Relaxed surfaces of Y4Cu2O9 (P-421c)

Miller indices refer to the conventional cell with roughly a = 8.3 Å, c = 5.5 Å. A slab's termination, or an adsorbate's site, needn't be the most stable one. Unless it was free, the lattice is the bulk crystal's, which may come from another functional.

A (101) slab (12 Cu, 54 O and 24 Y atoms), relaxed in r2SCAN+U with the first 36 atoms held:
90
Lattice="8.0834 0 0 0 9.9483 0 0 0 29.6399" pbc="T T F"
O 0.628 0.606 12.207
O 5.841 8.679 12.362
Y 2.716 1.475 12.566
Y 6.781 6.43 12.58
O 0.663 5.187 12.652
Cu 4.042 8.165 12.723
O 6.284 4.269 13.148
O 2.242 7.658 13.094
Cu 0 3.762 13.519
O 4.705 6.74 13.591
Y 6.758 0.504 13.676
Y 2.739 5.497 13.663
O 1.799 3.248 13.88
O 4.67 1.373 14.035
O 2.378 0.373 14.59
O 7.42 2.484 14.591
O 7.455 6.911 14.821
Cu 4.042 9.855 15.079
Y 5.344 3.342 15.208
Y 1.326 8.335 15.195
O 5.705 9.243 15.363
O 0 0.193 15.477
O 4.042 5.167 15.477
O 1.664 6.065 15.591
Y 1.303 2.017 15.746
Y 5.368 6.972 15.759
Cu 0 5.452 15.875
O 3.413 8.397 16.133
O 3.378 2.876 16.363
O 6.42 4.987 16.364
O 0.628 3.987 16.919
O 5.841 2.111 17.074
Y 2.716 4.855 17.278
Y 6.781 9.811 17.292
Cu 4.042 1.597 17.435
O 0.663 8.567 17.364
O 5.939 5.232 7.744
O 0.627 2.033 7.84
Y 6.851 3.1 8.073
Cu 4.192 4.805 8.17
O 6.287 1.067 8.53
O 2.472 4.379 8.506
Cu 8.06 0.519 8.689
O 4.701 3.196 8.756
Y 2.599 2.141 8.984
O 1.72 0.098 9.147
Y 6.621 6.945 9.098
O 4.768 7.835 9.561
O 7.431 9.015 9.577
O 2.408 6.882 10.074
O 7.425 3.536 10.153
Y 5.345 9.887 10.425
Y 1.363 4.985 10.512
Cu 4.049 6.393 10.478
O 4.027 1.782 10.72
O 5.711 5.724 10.703
O 8.047 6.78 10.721
Y 1.352 8.624 10.821
O 1.641 2.696 10.895
Y 5.347 3.529 11.132
Cu 8.072 2.05 11.178
O 3.428 4.903 11.504
O 6.414 1.567 11.661
O 3.383 9.462 11.655
O 2.23 1.091 17.772
O 6.267 7.655 17.912
O 4.697 0.141 18.251
Cu 8.06 7.15 18.274
Y 2.708 8.872 18.314
Y 6.783 3.879 18.489
O 1.769 6.633 18.61
O 4.729 4.852 18.801
O 2.431 3.813 19.269
O 7.393 5.878 19.398
O 7.458 0.409 19.513
Y 1.428 1.817 19.799
Cu 4.098 3.338 19.789
Y 5.33 6.749 20.001
O 5.741 2.697 20.061
O 3.997 8.481 20.08
O 0.145 3.48 20.242
Y 5.326 0.513 20.311
O 1.652 9.53 20.347
Y 1.282 5.37 20.435
Cu 8.037 8.91 20.606
O 3.463 1.811 20.674
O 6.336 8.522 21.058
O 3.336 6.168 21.298
O 0.692 7.422 21.487
Y 2.681 8.085 21.709

A (001) slab (16 Cu, 72 O and 32 Y atoms), relaxed in r2SCAN+U with the first 38 atoms held:
120
Lattice="8.0834 0 0 0 16.1667 0 0 0 26.8979" pbc="T T F"
Y 2.716 2.739 11.831
Y 5.368 5.344 11.831
Y 2.716 10.822 11.831
Y 5.368 13.428 11.831
Y 6.758 1.303 12.167
Y 1.326 6.781 12.167
Y 6.758 9.386 12.167
Y 1.326 14.864 12.167
O 2.378 0.663 12.833
O 5.705 7.42 12.833
O 2.378 8.747 12.833
O 5.705 15.503 12.833
Cu 4.042 0 12.959
O 4.67 1.799 12.965
O 3.413 6.284 12.965
Cu 4.042 8.083 12.959
O 4.67 9.883 12.965
O 3.413 14.367 12.965
O 0 0 13.449
O 0 8.083 13.449
O 1.799 3.413 13.933
Cu 0 4.042 13.939
O 6.284 4.67 13.933
O 1.799 11.497 13.933
Cu 0 12.125 13.939
O 6.284 12.753 13.933
O 7.42 2.378 14.065
O 0.663 5.705 14.065
O 7.42 10.461 14.065
O 0.663 13.789 14.065
Y 1.303 1.326 14.731
Y 6.781 6.758 14.731
Y 1.303 9.409 14.731
Y 6.781 14.841 14.731
Y 5.344 2.716 15.067
Y 2.739 5.368 15.067
Y 5.344 10.799 15.067
Y 2.739 13.451 15.067
O 0 0 8.15
O 1.711 3.614 8.248
Cu 8.034 4.24 8.176
Cu 0.049 11.927 8.176
O 6.372 12.553 8.248
O 7.414 2.557 8.325
O 6.24 4.754 8.338
O 0.6 6.032 8.319
O 7.483 10.135 8.319
O 1.843 11.412 8.338
O 0.67 13.61 8.325
Y 1.183 1.496 8.938
Y 6.901 14.671 8.938
Y 6.753 6.675 9.067
Y 1.33 9.492 9.067
Y 5.428 2.779 9.315
Y 2.583 5.332 9.301
Y 5.5 10.834 9.301
Y 2.656 13.388 9.315
O 3.383 1.683 9.805
O 4.624 6.394 9.838
O 3.459 9.773 9.838
O 4.701 14.484 9.805
Cu 4.042 0 10
O 2.234 7.514 10.037
Cu 4.042 8.083 10.019
O 5.849 8.652 10.037
O 5.803 0.663 10.086
O 2.281 15.504 10.086
O 4.028 4.054 10.615
O 4.055 12.113 10.615
O 7.429 5.879 11.048
O 0.655 10.288 11.048
O 0.616 2.261 11.085
Cu 8.068 4.05 11.052
Cu 0.016 12.117 11.052
O 7.467 13.906 11.085
O 6.407 3.388 11.212
O 1.647 4.726 11.197
O 6.436 11.441 11.197
O 1.677 12.779 11.212
O 3.348 1.671 15.7
O 4.708 6.418 15.687
O 3.375 9.749 15.687
O 4.736 14.496 15.7
O 2.228 7.447 15.819
Cu 4.042 8.083 15.84
O 5.856 8.72 15.819
Cu 4.042 0 15.853
O 5.9 0.662 15.864
O 2.184 15.505 15.864
O 4.028 4.036 16.296
O 4.056 12.131 16.296
O 7.468 5.774 16.842
O 0.616 10.392 16.842
Cu 8.057 3.999 16.935
Cu 0.027 12.168 16.935
O 0.559 2.158 16.963
O 7.524 14.009 16.963
O 6.355 3.403 17.118
O 1.662 4.604 17.08
O 6.422 11.563 17.08
O 1.729 12.763 17.118
Y 2.751 2.613 17.578
Y 5.286 5.465 17.596
Y 2.798 10.702 17.596
Y 5.332 13.554 17.578
Y 6.569 1.302 17.844
Y 1.514 14.865 17.844
Y 1.417 6.824 17.916
Y 6.666 9.342 17.916
O 5.731 7.432 18.527
O 2.352 8.735 18.527
O 2.282 0.597 18.641
O 4.597 1.77 18.61
O 3.46 6.299 18.612
O 4.623 9.868 18.612
O 3.486 14.396 18.61
O 5.802 15.569 18.641
Cu 4.042 8.083 18.72
Cu 4.042 0 18.758
O 0 8.083 18.855

A (102) slab (16 Cu, 72 O and 32 Y atoms), relaxed in r2SCAN+U:
120
Lattice="8.0834 0 0 0 17.1753 0 0 0 26.3702" pbc="T T F"
Y 5.152 12.872 7.825
O 4.092 14.565 8.34
Y 6.702 2.663 8.408
O 0.631 7.76 8.391
O 7.422 16.251 8.429
O 3.471 11.941 8.61
O 4.766 3.347 8.845
Cu 0.001 6.088 8.791
O 6.318 6.658 8.762
O 5.898 10.937 8.831
O 1.623 15.192 8.8
O 2.315 2.155 8.909
Y 6.84 8.754 8.918
Cu 8.058 14.549 8.922
O 1.745 5.545 9.093
Y 1.261 0.161 9.195
Cu 4.082 10.356 9.217
O 6.385 13.904 9.223
Cu 3.997 1.691 9.311
O 7.458 4.449 9.298
O 5.688 1.035 9.42
Y 5.411 15.967 9.355
Y 2.638 7.567 9.549
O 4.712 8.711 9.612
O 0.556 12.916 9.587
O 2.393 9.766 9.67
O 8.039 2.001 9.887
Y 2.613 13.547 9.917
O 3.41 0.025 9.987
Y 1.422 3.705 10.298
Y 5.334 5.116 10.31
Y 6.818 12.32 10.831
O 7.43 8.624 11.025
O 4.017 6.762 11.165
O 3.386 4.314 11.329
O 0.661 17.141 11.284
O 4.711 13.052 11.386
Y 6.775 1.169 11.537
O 1.643 7.595 11.534
O 6.282 16.088 11.458
Cu 8.069 6.902 11.602
Y 1.372 9.923 11.69
O 2.414 11.994 11.701
Cu 0.006 15.507 11.656
O 5.847 3.394 11.796
O 1.802 14.942 11.837
O 6.405 6.316 11.922
Y 5.326 8.386 11.936
Cu 4.049 2.796 12.031
O 5.727 10.659 12.038
Cu 4.072 11.381 11.982
O 0.613 5.208 12.15
O 2.264 2.206 12.273
O 7.431 13.965 12.285
Y 2.768 17.142 12.286
O 4.714 1.195 12.521
O 0.029 11.537 12.492
O 3.428 9.683 12.636
Y 2.69 5.93 12.799
Y 5.361 14.597 13.128
Y 1.319 13.235 13.242
Y 6.732 4.727 13.571
O 7.47 0.974 13.734
O 0.672 9.462 13.849
O 4.07 16.296 13.878
O 6.305 8.451 14.097
Y 6.81 10.691 14.084
O 3.389 13.867 14.085
O 4.655 5.449 14.22
O 1.685 -0.002 14.332
Cu 0.008 7.861 14.339
Y 1.284 2.271 14.434
O 2.363 4.341 14.448
Cu 0.03 16.451 14.388
O 5.844 12.89 14.534
O 1.806 7.263 14.575
Y 5.414 0.734 14.68
Cu 4.048 12.325 14.714
O 6.455 15.838 14.669
O 5.684 3.062 14.837
Cu 4.027 3.755 14.769
Y 2.734 9.488 14.833
O 2.24 11.744 14.912
O 7.428 6.344 15.041
O 0.67 14.781 14.984
O 4.703 10.691 15.086
O 8.059 3.895 15.205
O 3.388 2.033 15.345
Y 2.777 15.513 15.539
Y 1.292 5.542 16.06
Y 5.464 6.952 16.072
O 7.452 10.632 16.383
O 3.997 8.656 16.484
Y 6.655 14.285 16.453
O 6.435 0.891 16.7
O 0.671 1.946 16.758
Y 6.68 3.09 16.821
O 4.598 14.916 16.783
O 1.646 9.622 16.95
Y 1.37 11.866 17.015
O 3.416 6.208 17.072
Cu 8.039 8.966 17.059
O 2.344 13.928 17.148
Cu 0.041 0.301 17.153
Y 5.303 10.496 17.175
O 5.787 5.112 17.277
Cu 4.016 13.284 17.448
Y 2.799 1.903 17.453
O 0.724 7.31 17.525
O 6.357 8.502 17.461
O 1.857 16.895 17.539
O 2.276 4 17.608
Cu 4.043 4.569 17.58
O 5.664 12.641 17.57
O 7.512 15.891 17.76
O 3.38 11.582 17.941
O 4.673 2.898 17.979
Y 2.66 7.994 17.962
O 0.051 13.267 18.03
Y 1.11 14.96 18.545

A (212) slab (20 Cu, 90 O and 40 Y atoms), relaxed in r2SCAN+U with the first 56 atoms held:
150
Lattice="9.9483 0 0 3.3803 16.8394 0 0 0 27.1812" pbc="T T F"
Y 3.518 3.365 11.475
O 4.086 10.633 11.585
O 6.418 12.464 11.554
O 9.342 5.323 11.658
O 4.932 8.217 11.683
O 3.208 1.09 11.865
O 5.679 2.729 11.882
O 10.453 8.119 11.894
Y 6.356 10.198 11.871
O 4.761 5.233 12.095
O 12.956 15.415 12.174
O 8.576 0.932 12.282
O 3.188 12.884 12.36
Y 9.444 3.036 12.522
Y 4.993 14.236 12.46
Y 8.473 7.227 12.587
Cu 6.186 4.353 12.742
O 8.342 11.039 12.746
Cu 7.877 12.773 12.742
O 7.264 14.449 12.934
O 2.29 6.625 12.961
Y 11.312 14.06 12.982
Cu 0.093 0.036 13.109
Cu 1.783 8.456 13.109
O 11.217 10.285 13.265
O 8.162 16.764 13.491
Y 6.606 1.251 13.597
O 7.465 3.416 13.585
O 6.7 5.979 13.592
Y 4.452 6.942 13.646
Y 3.518 11.126 13.737
O 0.705 1.554 13.847
O 3.038 3.385 13.816
O 9.342 13.084 13.92
O 4.932 15.978 13.945
Y 2.976 1.119 14.133
O 3.208 8.85 14.127
O 5.679 10.49 14.144
O 10.453 15.88 14.156
O 9.576 6.336 14.435
O 4.761 12.993 14.356
O 8.576 8.692 14.544
O 9.756 3.805 14.622
Y 1.613 5.157 14.722
Y 9.444 10.797 14.783
Y 8.473 14.987 14.849
O 4.962 1.96 15.008
Cu 4.496 3.694 15.003
Cu 6.186 12.114 15.003
Y 7.931 4.981 15.244
O 3.884 5.371 15.196
O 12.238 14.385 15.223
Cu 10.041 7.797 15.371
Cu 11.731 16.216 15.371
O 7.837 1.206 15.527
O 4.782 7.685 15.752
O 10.031 14.613 7.145
O 6.445 16.6 7.684
O 10.48 4.07 7.805
O 6.397 13.961 7.91
O 2.071 2.046 8.021
Y 8.217 15.317 7.958
Y 2.653 4.044 8.119
Cu 11.473 14.352 8.095
Cu 9.909 5.703 8.243
Cu 3.569 1.21 8.606
O 5.657 8.011 8.58
Y 4.897 15.335 8.584
Cu 5.163 9.761 8.776
O 4.72 11.502 8.881
O 7.969 1.076 9.034
Y 9.868 2.291 9.008
O 9.738 7.28 9.08
O 4.183 2.813 9.254
Y 7.785 8.15 9.281
Y 6.897 12.423 9.327
O 2.947 14.308 9.252
O 5.045 0.327 9.379
O 6.377 4.639 9.431
O 6.752 10.176 9.481
O 0.494 0.236 9.629
Y 6.38 2.417 9.728
O 9.001 11.824 9.771
O 8.101 14.289 9.88
O 2.835 4.98 10.021
O 3.051 7.605 9.99
Y 4.952 6.452 10.174
O 2.052 10.084 10.175
Y 2.967 12.066 10.28
O 8.4 3.264 10.416
Y 11.874 16.25 10.367
Cu 7.881 4.992 10.474
Cu 9.58 13.432 10.463
Y 11.244 6.532 10.648
O 7.197 6.645 10.731
O 5.714 15.682 10.689
Cu 1.791 0.675 10.832
O 1.242 2.468 10.926
Cu 3.481 9.108 10.854
O 8.132 9.006 11.23
Y 10.032 10.357 11.28
O 10.899 12.539 11.26
O 10.123 15.093 11.269
Y 7.882 16.015 11.394
O 6.669 13.727 15.818
Y 4.449 14.748 15.84
O 7.558 11.245 15.899
O 1.597 6.936 16.008
Y 10.073 2.131 16.146
Y 6.612 9.055 16.134
O 10.603 9.374 16.136
O 2.879 11.329 16.115
O 5.959 4.059 16.157
Y 3.004 8.968 16.428
O 13.108 16.585 16.507
O 2.368 1.555 16.586
O 7.026 6.723 16.601
O 8.473 16.523 16.567
O 1.467 3.991 16.722
O 9.447 14.043 16.66
Y 4.985 5.87 16.998
Y 6.326 1.901 17.075
O 4.889 10.017 17.132
Y 11.474 13.08 17.107
O 9.142 5.384 17.238
Cu 4.344 11.721 17.321
Cu 2.949 3.179 17.399
O 5.36 15.716 17.547
O 9.667 11.518 17.607
Y 7.695 12.88 17.627
O 3.678 13.429 17.589
Cu 9.722 15.593 17.61
Cu 8.419 6.98 17.731
O 8.626 2.072 17.829
O 8.056 8.805 17.798
Y 1.316 5.975 18.004
Y 3.633 0.141 18.068
O 4.36 2.243 18.122
O 3.357 4.885 18.134
O 2.154 8.181 18.281
Y 10.165 9.301 18.332
O 11.222 14.875 18.335
O 5.736 12.251 18.411
O 6.567 0.254 18.585
O 10.743 11.507 18.639
Y 12.252 16.806 18.642
O 7.218 14.732 18.879
O 9.709 7.214 18.981
Y 5.034 14.337 19.163
O 3.813 15.942 19.877

A (112) slab (16 Cu, 72 O and 32 Y atoms), relaxed in r2SCAN+U with the first 48 atoms held:
120
Lattice="11.4316 0 0 0 12.8183 0 0 0 25.5217" pbc="T T F"
O 1.141 1.906 11.025
O 10.29 8.315 11.025
Y 11.415 6.325 11.14
Y 0.016 12.734 11.14
Cu 2.858 1.165 11.394
Cu 8.574 7.574 11.394
O 9.402 3.136 11.486
O 2.03 9.545 11.486
Y 3.857 4.53 11.674
Y 7.574 4.501 11.689
Y 3.857 10.91 11.689
Y 7.574 10.939 11.674
O 4.575 0.429 11.774
O 6.857 6.838 11.774
O 9.281 6.05 12.026
O 2.151 12.459 12.026
O 6.928 2.296 12.06
O 4.503 8.705 12.06
Cu 8.574 1.608 12.268
Cu 2.858 8.017 12.268
O 10.219 1.034 12.7
O 1.213 7.443 12.7
Y 0.016 3.009 12.822
Y 11.415 9.418 12.822
O 7.746 0.074 13.039
O 3.686 6.483 13.039
O 2.151 3.887 13.123
O 0 5.247 13.124
O 9.281 10.296 13.123
O 0 11.656 13.124
O 4.575 3.218 13.611
O 6.857 9.627 13.611
Y 5.699 1.227 13.726
Y 5.732 7.636 13.726
Cu 2.858 2.477 13.98
Cu 8.574 8.886 13.98
O 7.746 4.448 14.072
O 3.686 10.857 14.072
Y 1.859 5.841 14.26
Y 9.573 5.812 14.275
Y 1.859 12.221 14.275
Y 9.573 12.251 14.26
O 1.141 1.741 14.36
O 10.29 8.15 14.36
O 3.565 0.952 14.612
O 10.219 3.608 14.646
O 7.866 7.361 14.612
O 1.213 10.017 14.646
Y 0.251 0.833 7.794
Y 11.18 7.242 7.794
O 2.262 1.303 7.947
O 9.169 7.712 7.947
O 0.069 2.945 8.014
O 3.779 4.292 7.954
O 11.363 9.354 8.014
O 7.653 10.702 7.954
O 4.665 0.461 8.581
O 6.767 6.87 8.581
Y 5.61 5.012 8.703
Y 5.821 11.421 8.703
Cu 8.496 6.243 8.752
Cu 2.936 12.652 8.752
Y 2.2 3.323 8.91
Y 9.232 9.732 8.91
O 7.847 1.862 9.044
O 3.585 8.271 9.044
O 10.276 5.618 9.076
O 1.156 12.027 9.076
Y 9.636 3.218 9.232
Y 1.795 9.627 9.232
O 7.884 4.632 9.302
O 3.548 11.041 9.302
O 10.272 0.997 9.398
O 1.159 7.406 9.398
Cu 8.614 0.307 9.667
Cu 2.818 6.716 9.667
Y 5.723 1.699 10.188
O 4.453 6.184 10.19
Y 5.708 8.108 10.188
O 6.979 12.593 10.19
O 1.993 5.161 10.399
O 9.439 11.57 10.399
O 3.586 2.578 10.542
O 7.845 8.987 10.542
O 5.722 3.977 10.608
O 5.71 10.386 10.608
Cu 8.566 2.945 14.812
Cu 2.865 9.355 14.812
O 6.914 2.4 15.282
O 4.518 8.809 15.282
O 9.423 1.36 15.495
O 2.008 7.769 15.495
Y 5.628 4.344 15.692
Y 5.803 10.754 15.692
O 5.746 0.213 15.853
O 5.686 6.622 15.853
O 1.081 4.405 16.018
O 3.481 5.274 15.957
O 10.351 10.814 16.018
O 7.951 11.683 15.957
Y 0.041 2.527 16.197
Y 11.391 8.936 16.197
Cu 2.709 3.749 16.606
O 9.386 5.766 16.562
Cu 8.723 10.158 16.606
O 2.046 12.175 16.562
Y 7.664 0.954 16.739
Y 3.768 7.364 16.739
Y 3.729 0.816 16.804
Y 7.703 7.225 16.804
O 4.391 2.991 16.903
O 7.041 9.4 16.903
O 1.934 2.201 17.206
O 9.497 8.61 17.206
Cu 8.698 4.29 17.324
O 7.084 5.047 17.338
Cu 2.734 10.699 17.324
O 4.347 11.456 17.338
O 8.703 2.613 17.843
O 2.729 9.022 17.843

A (001) slab (8 Cu, 36 O and 16 Y atoms), relaxed in r2SCAN+U with the first 24 atoms held:
60
Lattice="8.0834 0 0 0 8.0834 0 0 0 26.4142" pbc="T T F"
Cu 4.042 0 11.039
O 5.841 0.628 11.033
O 2.242 7.455 11.033
O 3.378 1.664 11.165
O 4.705 6.42 11.165
Y 5.344 2.716 11.831
Y 2.739 5.368 11.831
Y 1.303 1.326 12.167
Y 6.781 6.758 12.167
O 7.42 2.378 12.833
O 0.663 5.705 12.833
O 1.799 3.413 12.965
Cu 0 4.042 12.959
O 6.284 4.67 12.965
O 0 0 13.449
Cu 4.042 0 13.939
O 4.67 1.799 13.933
O 3.413 6.284 13.933
O 2.378 0.663 14.065
O 5.705 7.42 14.065
Y 6.758 1.303 14.731
Y 1.326 6.781 14.731
Y 2.716 2.739 15.067
Y 5.368 5.344 15.067
O 0 0 7.995
Cu 4.042 0 8.137
O 2.341 0.652 8.332
O 4.606 1.782 8.271
O 3.477 6.301 8.271
O 5.742 7.431 8.332
Y 6.657 1.267 8.964
Y 1.427 6.817 8.964
Y 2.77 2.637 9.29
Y 5.314 5.446 9.29
O 6.398 3.424 9.831
O 1.686 4.66 9.831
Cu 0 4.042 10.014
O 0.615 2.26 10.069
O 7.468 5.823 10.069
O 4.042 4.042 10.634
O 6.407 3.343 15.694
O 1.677 4.741 15.694
O 0.682 2.142 15.872
Cu 0 4.042 15.854
O 7.401 5.942 15.872
O 4.042 4.042 16.323
Cu 4.042 0 16.994
O 5.896 0.564 16.98
O 2.188 7.519 16.98
O 3.455 1.715 17.143
O 4.629 6.369 17.143
Y 5.487 2.767 17.575
Y 2.596 5.316 17.575
Y 1.319 1.508 17.842
Y 6.764 6.576 17.842
O 7.496 2.273 18.643
O 1.774 3.484 18.62
O 6.31 4.6 18.62
O 0.587 5.81 18.643
Cu 0 4.042 18.757
